Relaxed structures from a DFT study of a Ge vacancy near the interface of SiO2 on Si0.75Ge0.25(001) strained to Si

They can include metastable forms and reference structures, such as a clean host or a free molecule. Learned potentials proposed many of the starting structures, and made any amorphous part.

A periodic cell (Ge39H12O138Si226, charge -2), relaxed in HSE06:
415
Lattice="10.8886 10.8886 0 -10.8886 10.8886 0 0.5327 0.1803 30.2467" pbc="T T T"
O -8.048 8.197 0.187
O 2.824 8.194 0.173
O -2.576 2.717 0.292
O -2.529 13.59 0.268
Si 1.671 7.097 0.62
Si -6.48 14.984 0.643
Si 1.698 17.984 0.641
Si -6.931 9.321 0.66
Si 3.946 9.311 0.651
Si -9.601 12.145 0.702
Si 1.296 12.143 0.729
Si 4.423 15.011 0.657
Si -3.423 7.37 0.789
Si -1.718 9.091 0.752
Si -3.61 12.444 0.768
Si 7.243 12.456 0.799
Si -3.424 18.252 0.782
Si -1.73 19.981 0.762
Si -1.469 3.782 0.894
Si -1.406 14.64 0.876
Si 2.823 5.403 1.855
Si 2.846 16.308 1.88
Si -2.589 5.519 2.018
Si -5.293 8.198 1.966
Si 0.101 8.189 1.989
Si 5.589 8.19 1.955
Si -8.064 10.922 1.985
Si 2.828 10.906 1.997
Si -5.198 13.636 2.05
Si -2.55 16.396 1.977
Si 0.104 19.083 1.981
Si -2.573 10.839 2.097
Si 8.294 10.838 2.102
Si 5.666 13.643 2.078
Si 0.05 2.584 2.176
Si 0.077 13.47 2.21
Si 1.501 4.055 3.311
Si -6.678 6.78 3.284
Si 4.203 6.769 3.263
Si -6.676 12.291 3.325
Si 4.203 12.285 3.343
Si 1.52 14.954 3.328
Si -3.919 4.143 3.422
Si -1.195 6.804 3.394
Si 1.469 9.54 3.361
Si 6.854 9.544 3.412
Si -9.422 9.551 3.351
Si -4.02 9.553 3.408
Si -3.888 15.028 3.391
Si -1.187 17.691 3.382
Si -1.267 12.155 3.533
Si 9.605 12.161 3.523
Si -8.028 8.17 4.662
Si -2.596 8.188 4.721
Si 2.867 8.16 4.665
Si -8.018 13.644 4.712
Si 2.873 13.644 4.73
Ge -5.352 16.33 4.738
Si -2.595 19.07 4.715
Si -2.594 2.746 4.784
Ge 0.139 5.398 4.754
Ge -5.378 10.911 4.778
Ge 5.507 10.906 4.792
Si -2.58 13.638 4.777
Ge 0.146 16.295 4.757
Ge 5.515 16.329 4.769
Ge 0.113 21.704 4.843
Ge 0.126 10.812 4.856
Ge -3.967 6.844 6.142
Ge 1.523 6.823 6.13
Si -6.739 9.503 6.121
Si 4.149 9.5 6.137
Ge -9.385 12.283 6.146
Si -6.705 14.969 6.146
Ge -3.955 17.726 6.146
Ge 1.523 17.721 6.136
Si -1.241 4.057 6.166
Si -1.287 9.478 6.196
Ge -3.969 12.3 6.17
Ge 1.511 12.287 6.16
Ge 6.916 12.294 6.188
Si -1.23 14.949 6.167
Si 4.174 14.961 6.182
Si -1.291 20.364 6.195
Si 0.103 2.728 7.547
Si -2.608 5.429 7.498
Si 2.86 5.443 7.536
Si -5.371 8.198 7.521
Si 0.101 8.15 7.528
Si 5.527 8.195 7.527
Si -8.051 10.864 7.509
Si -2.609 10.888 7.541
Si 2.839 10.873 7.53
Si -5.354 13.649 7.538
Si -2.592 16.312 7.511
Si 0.093 19.037 7.536
Si 8.275 10.878 7.556
Si 0.112 13.624 7.555
Si 5.529 13.632 7.571
Si 2.85 16.338 7.555
Si -6.723 12.264 8.838
Si 1.491 4.069 8.874
Si -1.279 6.795 8.851
Si 4.184 6.835 8.898
Si -3.998 9.537 8.873
Si 1.465 9.521 8.87
Si 6.897 9.526 8.903
Si 4.173 12.245 8.897
Si -1.272 12.274 8.899
Si 9.614 12.269 8.908
Si -3.953 14.975 8.881
Si 1.485 14.972 8.9
Si 6.928 14.988 8.885
Si -1.267 17.679 8.883
Si 4.174 17.738 8.913
Si 1.469 20.402 8.863
Ge 0.069 5.413 10.227
Si 8.255 8.143 10.232
Si -2.621 8.172 10.198
Ge -5.384 10.913 10.245
Si -8.025 13.619 10.23
Ge 5.556 5.443 10.268
Si 2.825 8.211 10.258
Ge 0.087 10.873 10.267
Ge 5.495 10.862 10.317
Si -2.61 13.638 10.277
Si 2.866 13.64 10.256
Si 8.264 13.651 10.276
Ge 0.071 16.294 10.29
Ge 5.558 16.353 10.283
Si 2.812 19.1 10.287
Ge 0.103 21.754 10.262
Ge 1.516 1.378 11.65
Ge 1.449 6.817 11.608
Si -1.326 9.494 11.611
Si 9.593 9.478 11.596
Ge 1.511 12.277 11.645
Si -6.69 14.936 11.634
Si -1.268 4.082 11.677
Ge 6.936 6.811 11.719
Ge -3.941 6.868 11.695
Si 4.144 9.483 11.748
Si -6.761 9.599 11.669
Ge -4.033 12.317 11.667
Ge 6.86 12.326 11.687
Si -1.307 14.973 11.72
Si 4.197 14.979 11.674
Ge 1.457 17.702 11.69
Si 2.837 5.428 12.924
Si 8.233 10.841 12.911
Si 0.121 2.729 13.001
Si 0.017 8.146 12.972
Si -5.368 8.286 12.995
Si -2.69 10.845 12.953
Si 0.113 13.617 13.006
Si -0.023 19.011 13.033
Si -2.57 5.467 13.078
Si 5.475 8.085 13.119
Si -8.047 10.944 13.134
Si 2.827 10.924 13.095
Si -5.331 13.71 13.117
Si 2.884 16.338 13.055
Si 5.499 13.693 13.153
Si -2.696 16.251 13.154
Si -1.323 12.214 14.216
Si 9.608 12.185 14.206
Si 1.527 4.09 14.3
Si 1.367 9.507 14.271
Si 6.873 9.556 14.3
Si 1.391 20.357 14.296
Si -4.059 9.606 14.425
Si 1.501 14.964 14.368
Si 4.23 17.808 14.351
Si 4.136 6.618 14.452
Si -1.264 6.854 14.473
Si 4.12 12.334 14.536
Si -6.725 12.411 14.507
Si 6.964 15.044 14.467
Si -1.385 17.698 14.474
Si -4.198 15.151 14.623
Si 2.781 8.212 15.542
Si -2.607 13.631 15.543
Si -0.04 10.812 15.561
Si 10.85 10.756 15.582
Si 8.404 13.578 15.638
Ge 0.236 5.472 15.735
Ge 0.133 16.332 15.747
Si 2.782 19.091 15.692
Si 3.157 3.255 15.812
Ge -5.147 5.76 15.806
Si 8.012 8.153 15.779
Si -2.658 8.283 15.774
Ge 5.6 10.955 15.775
Ge -5.336 11.047 15.913
Si 2.951 13.892 15.925
O 1.011 11.83 16.301
O -9.876 11.708 16.406
Si 4.516 5.198 16.504
Si 4.465 9.169 16.81
Si -0.76 3.663 16.889
Ge 6.022 7.315 16.914
Si -0.93 14.557 16.898
Si 1.869 6.675 17.01
Si 9.276 9.704 17.01
Si 7.288 12.088 17.032
Si 4.161 15.521 17.047
Si -6.93 9.667 17.072
Si -1.528 9.84 17.072
Si -3.57 12.227 17.127
Si 1.756 17.479 17.054
O 2.408 2.761 17.245
Si 0.921 2.108 17.377
O 3.184 5.794 17.407
Si 0.716 12.971 17.416
O 2.224 13.591 17.421
Ge -3.963 7.193 17.454
O 8.332 10.94 17.562
O -2.54 11.027 17.633
O 2.98 16.53 17.599
O -5.562 15.226 17.696
H -7.87 10.538 17.826
H -1.225 4.023 18.243
H 3.942 9.548 18.154
H -1.438 14.993 18.218
O 1.09 7.218 18.347
O 6.756 12.941 18.319
O 4.979 14.919 18.324
O -0.905 19.946 18.345
O -0.921 9 18.355
O -3.964 13.224 18.381
O 1 18.087 18.358
Si -5.528 8.604 18.563
O 0.502 1.484 18.823
O 0.247 12.195 18.759
Si -4.598 14.668 18.841
Si 6.298 14.314 19.025
O -3.36 4.489 19.089
Si -0.257 7.7 19.078
Si -0.288 18.667 19.121
O -1.314 6.457 19.151
Si 6.323 7.893 19.166
O -3.469 15.787 19.239
Si -2.887 6.037 19.333
O -1.426 17.526 19.278
O -4.877 9.879 19.398
O 6.344 9.505 19.632
O -6.097 7.596 19.743
Si -2.93 17.218 19.845
O 4.977 7.324 19.956
O -5.42 14.354 20.205
Si 0.013 12.177 20.345
Si 0.065 1.358 20.358
O 5.853 13.956 20.522
O 0.168 8.171 20.573
O 0.274 19.162 20.557
O -6.144 11.842 20.745
O 9.352 12.082 20.663
Si -5.237 10.517 20.843
O 4.804 11.545 20.843
O -1.563 12.132 20.758
O -3.147 6.295 20.935
O 0.676 10.809 20.927
O 0.684 13.516 20.915
Si 5.812 10.274 20.963
O -10.135 10.9 20.972
O 0.535 2.717 21.062
Si -6.207 13.392 21.218
O 3.291 13.671 21.179
O 3.14 2.93 21.287
Si -6.296 7.791 21.337
Si 4.78 13.092 21.352
Si 4.704 7.596 21.517
Si 0.021 9.456 21.531
O -2.766 17.076 21.469
O -3.864 10.949 21.561
O 1.76 15.818 21.594
Si 0.13 20.412 21.556
O 1.593 5.039 21.676
O -6.034 9.362 21.677
O 7.106 10.92 21.674
O 3.097 18.192 21.706
O 3.153 7.279 21.827
O -1.564 9.718 21.768
O 9.431 9.737 21.81
Si -2.303 11.156 21.824
Si 8.674 11.163 21.824
Si 1.87 14.191 21.761
Si 1.722 3.417 21.877
O 5.06 9.146 21.865
O -5.286 6.887 22.215
Si -3.864 6.146 22.381
O 5.657 6.628 22.395
Si 2.41 16.977 22.513
Si 2.359 6.113 22.601
O -5.532 13.513 22.69
Si -3.748 16.989 22.736
O -4.025 4.592 22.832
O 5.263 13.304 22.891
O 0.727 9.175 22.95
O 0.842 20.083 22.962
O -3.789 15.446 23.208
O -2.127 11.781 23.3
O 8.878 11.841 23.274
O 1.625 13.705 23.278
O 1.478 2.947 23.4
O 3.46 5.231 23.39
O 3.558 16.204 23.352
O -3.077 6.907 23.583
O 1.359 17.591 23.575
O 1.374 6.758 23.699
Si -4.715 14.29 23.836
Si 6.181 14.325 23.75
O -3.224 17.934 23.933
H 2.023 14.163 24.022
H 1.906 3.396 24.131
Si 0.729 18.974 24.123
Si 0.674 8.13 24.17
O -0.795 18.686 24.512
O -0.835 7.788 24.569
O 7.251 13.429 24.565
Si -2.801 12.009 24.737
Si 8.157 12.096 24.686
O -3.823 13.249 24.678
Si 3.911 5.068 24.915
Si -2.257 7.173 24.948
O -5.707 14.981 24.911
O 5.282 15.074 24.875
Si 3.947 15.967 24.885
O 7.276 10.797 25.147
Si -2.181 18.189 25.122
O -3.62 10.674 25.172
O 1.411 8.76 25.444
O 1.477 19.518 25.432
O 2.703 15.125 25.509
O 2.659 4.317 25.62
O 4.215 6.515 25.55
O 4.147 17.379 25.622
O -2.087 5.76 25.737
O 9.345 12.365 25.744
O -1.599 12.363 25.759
O -1.989 16.77 25.887
O -2.952 8.248 25.954
O -5.444 8.795 25.996
O 5.583 8.786 25.959
O 8.146 8.466 26.107
Si -3.98 9.476 26.196
Si 6.981 9.591 26.199
H -7.996 10.591 26.16
H 2.916 10.66 26.155
O 0.761 13.567 26.378
O 0.773 2.688 26.451
Si 4.639 7.642 26.631
Si 2.212 9.471 26.647
Si -6.325 7.621 26.699
Si -8.712 9.412 26.656
Si 2.018 14.477 26.82
Si -0.722 2.227 26.896
Si 2.039 3.572 26.906
Si -0.723 13.114 26.878
Si -1.878 5.175 27.23
O 3.312 8.386 27.19
O -1.52 3.592 27.272
O -7.645 8.345 27.292
O -1.479 14.499 27.284
Si -1.862 16.077 27.334
O -7.718 13.504 27.537
O 3.127 13.568 27.551
O -3.951 10.147 27.679
O 6.918 10.265 27.671
O -5.56 15.042 27.668
O 5.331 15.065 27.672
O 1.07 20.794 27.736
O -5.47 6.846 27.843
O 5.437 6.835 27.797
O 1.161 9.935 27.795
O 1.593 15.684 27.791
O -0.657 6.016 27.911
O 1.655 4.718 27.96
O -3.25 5.393 28.049
O -5.483 12.331 27.988
O 5.336 12.37 28.015
O -0.508 12.03 28.069
O 10.346 12.034 28.094
O -3.267 16.23 28.097
O -0.711 16.917 28.118
Si -6.285 13.707 28.248
Si 4.561 13.76 28.261
Si -4.846 16.331 28.362
Si 6.066 16.344 28.366
Si -4.706 11.114 28.738
Si 0.586 5.538 28.84
Si 0.174 10.74 28.795
Si 11.038 10.731 28.781
Si 6.133 11.165 28.753
Si 0.627 16.398 28.864
O -0.927 9.718 29.413
O 9.94 9.727 29.428
O 1.389 6.755 29.53
H -3.169 7.307 29.603
O -5.76 10.212 29.572
O 5.101 10.214 29.561
O 1.462 17.589 29.551
H -3.178 18.208 29.595
O -3.629 11.824 29.7
O 7.195 11.867 29.732
O -6.471 14.014 29.828
O 4.374 14.08 29.836
O -0.023 4.525 29.92
O 0.134 15.299 29.928
H 2.365 2.4 29.99
H 2.383 13.261 30
O -5.116 16.247 29.959
O 5.837 16.233 29.971
O -9.874 11.213 30.052
O 0.971 11.233 30.103
